Relaxed surfaces of Ti3ZrC4 (Cmmm)

Miller indices refer to the conventional cell with roughly a = 6.2 Å, b = 8.8 Å, c = 3.1 Å. A slab's termination, or an adsorbate's site, needn't be the most stable one. Unless it was free, the lattice is the bulk crystal's, which may come from another functional.

A (010) slab (12 C, 9 Ti and 3 Zr atoms), relaxed in r2SCAN with the first 8 atoms held:
24
Lattice="3.1411 0 0 0 6.2686 0 0 0 26.124" pbc="T T F"
Zr 0 0 11.93
C 1.571 1.638 11.93
Ti 0 3.134 11.93
C 1.571 4.631 11.93
Ti 1.571 1.567 14.145
C 0 3.134 14.095
Ti 1.571 4.701 14.145
C 0 0 14.194
C 1.571 1.485 7.515
Zr 0 3.134 7.506
C 1.571 4.783 7.515
Ti 0 0 7.644
C 0 0 9.677
Ti 1.571 1.584 9.735
C 0 3.134 9.725
Ti 1.571 4.685 9.735
Ti 0 0 16.338
Zr 0 3.134 16.34
C 1.571 1.495 16.373
C 1.571 4.774 16.373
Ti 1.571 1.545 18.478
Ti 1.571 4.724 18.478
C 0 0 18.57
C 0 3.134 18.628

A (201) slab (20 C, 15 Ti and 5 Zr atoms), relaxed in r2SCAN:
40
Lattice="6.2701 0 0 0.0107 6.27 0 0 0 23.9744" pbc="T T F"
Zr 0.008 0.008 7.512
C 1.613 1.61 7.549
C 4.673 4.665 7.488
C 4.668 1.608 7.588
C 1.616 4.665 7.588
Ti 3.127 0.018 7.687
Ti 0.023 3.127 7.687
Ti 3.135 3.129 7.659
C 3.108 3.103 9.719
C 0.038 0.038 9.771
C 3.1 0.038 9.768
Ti 1.565 1.562 9.783
Ti 4.718 1.563 9.786
C 0.043 3.1 9.768
Ti 1.571 4.716 9.786
Zr 4.72 4.712 9.783
C 1.533 1.531 11.934
Ti 0 0 11.987
Ti 3.135 0 11.987
C 4.743 1.53 11.987
Ti 0.005 3.135 11.987
Zr 3.14 3.135 11.987
C 1.538 4.74 11.987
C 4.747 4.739 12.041
Zr 1.56 1.558 14.192
Ti 4.71 1.554 14.189
C 6.238 3.17 14.206
Ti 1.562 4.707 14.189
Ti 4.716 4.708 14.192
C 3.18 6.232 14.206
C 6.243 6.232 14.204
C 3.173 3.168 14.255
Ti 3.146 3.141 16.315
Ti 6.257 3.143 16.287
Ti 3.154 6.252 16.287
C 4.665 1.605 16.387
C 1.613 4.662 16.387
C 4.668 4.66 16.426
C 1.608 1.605 16.486
Zr 6.273 6.262 16.463
